Crystal record: KTl3BrCl2I (P4/mmm)

This crystal was built from KTl3Cl3I (Pm-3m; itself a randomly generated crystal) by replacing 33.3% of the Cl by Br in an ordered pattern.

We optimised the atoms and lattice with plane-wave PBE in VASP, keeping the symmetry. We then ran the hybrid B3PW91 (PySCF) and r2SCAN (VASP) on the result. For comparison we relaxed it with the machine-learned potential PET-OMAD-S.

Spin-orbit coupling is left out of the properties listed below, though the crystal holds I and Tl. The formation energy's elemental references include the Br2 molecule and the I2 molecule.

The crystal is tetragonal (P4/mmm). Its primitive cell in fractional coordinates:
a, b, c = 6.773, 6.763, 6.763 Å; α, β, γ = 90°, 90°, 90°
Br 0 0.5 0.5
Cl 0.5 0.5 0
Cl 0.5 0 0.5
K 0.5 0.5 0.5
I 0 0 0
Tl 0 0.5 0
Tl 0 0 0.5
Tl 0.5 0 0

K has 2 Br at 3.39 and 4 Cl at 3.38 Å.

Property | Method and value
Band gap (eV) | PBE gives 2.41, B3PW91 gives 3.41, r2SCAN gives 2.74
Formation energy (eV/atom) | PBE gives −1.154, PET-OMAD-S gives −1.099
Volume per atom (Å³) | PBE gives 38.72, PET-OMAD-S gives 35.23
Bulk modulus (GPa) | PBE gives 16, PET-OMAD-S gives 20
Harmonic-mean electron mass (m_e) | PBE gives 0.423, r2SCAN gives 0.426
Harmonic-mean hole mass (m_e) | PBE gives 0.39, r2SCAN gives 0.40
Mean electronic permittivity | PBE gives 4.15

In PBE the gap is direct; the valence edge is mainly Tl s and I p; the conduction edge is mainly Tl p. LDA in the program GPAW disagrees on the band gap, giving 1.51 eV.

At 0 K, PBE finds a vibration that is very soft or unstable.

Computing times, on virtual CPUs of a shared server
Method | k-points | One run
PBE (VASP) | 4×4×4 | not given
r2SCAN (VASP) | 4×4×4 | not given
B3PW91 (PySCF) | 2×2×2 | 35 min on 1 CPU
PET-OMAD-S | n/a | under 1 s on 1 CPU
One run is the wall time to compute the 8-atom cell from scratch, at fixed geometry with those k-points, plus any analysis of its bands, orbitals and charges, which differs between methods.